Relaxed surfaces of Zr6ZnGa (Fm-3m)

Miller indices refer to the conventional cell with roughly a = 8.8 Å. A slab's termination, or an adsorbate's site, needn't be the most stable one. Unless it was free, the lattice is the bulk crystal's, which may come from another functional.

A (111) slab (2 Ga, 2 Zn and 12 Zr atoms), relaxed in r2SCAN with the first 8 atoms held:
16
Lattice="6.1414 0 0 -3.0707 5.3186 0 0 0 22.5216" pbc="T T F"
Zr 1.578 0.911 6.323
Zr 4.563 0.911 6.323
Zr 3.071 3.496 6.323
Zn 0 3.546 6.363
Zr 0 1.773 8.757
Ga 3.071 1.773 8.757
Zr -1.535 4.432 8.757
Zr 1.535 4.432 8.757
Zn 0 0 11.312
Zr 3.071 0.022 11.3
Zr 1.554 2.648 11.3
Zr 4.587 2.648 11.3
Ga 0 3.546 13.697
Zr 1.502 0.867 13.756
Zr 4.64 0.867 13.756
Zr 3.071 3.584 13.756

A (111) slab with O added as an adsorbate (2 Ga, 1 O, 2 Zn and 12 Zr atoms), relaxed in r2SCAN with the first 8 atoms held:
17
Lattice="6.1414 0 0 -3.0707 5.3186 0 0 0 22.5216" pbc="T T F"
Zr 1.578 0.911 6.323
Zr 4.563 0.911 6.323
Zr 3.071 3.496 6.323
Zn 0 3.546 6.363
Zr 0 1.773 8.757
Ga 3.071 1.773 8.757
Zr -1.535 4.432 8.757
Zr 1.535 4.432 8.757
Zn 0 0 11.325
Zr 3.071 0.029 11.302
Zr 1.561 2.645 11.302
Zr 4.581 2.645 11.302
Ga 0 3.546 13.639
Zr 1.529 0.883 13.803
Zr 4.612 0.883 13.804
Zr 3.07 3.552 13.804
O 3.07 1.772 14.848

A (111) slab with O added as an adsorbate (2 Ga, 1 O, 2 Zn and 12 Zr atoms), relaxed in r2SCAN with the first 8 atoms held:
17
Lattice="6.1414 0 0 -3.0707 5.3186 0 0 0 22.5216" pbc="T T F"
Zr 1.5 0.866 6.308
Zr 4.641 0.866 6.308
Ga 0 3.546 6.349
Zr 3.071 3.587 6.308
Zn 0 0 8.757
Zr 3.071 0 8.757
Zr -1.535 2.659 8.757
Zr 1.535 2.659 8.757
Zr 0 1.752 11.296
Ga 3.07 1.775 11.314
Zr -1.556 4.447 11.294
Zr 1.555 4.448 11.295
Zn 0 3.544 13.597
Zr 1.547 0.891 13.768
Zr 4.593 0.89 13.77
Zr 3.071 3.527 13.764
O 3.071 5.312 14.807

A (111) slab (2 Ga, 2 Zn and 12 Zr atoms), relaxed in r2SCAN with the first 8 atoms held:
16
Lattice="6.1414 0 0 -3.0707 5.3186 0 0 0 22.5216" pbc="T T F"
Zr 1.5 0.866 6.308
Zr 4.641 0.866 6.308
Ga 0 3.546 6.349
Zr 3.071 3.587 6.308
Zn 0 0 8.757
Zr 3.071 0 8.757
Zr -1.535 2.659 8.757
Zr 1.535 2.659 8.757
Zr 0 1.758 11.305
Ga 3.07 1.773 11.296
Zr -1.548 4.443 11.305
Zr 1.548 4.443 11.306
Zr 1.579 0.911 13.744
Zr 4.562 0.91 13.745
Zn 0 3.545 13.697
Zr 3.071 3.492 13.741
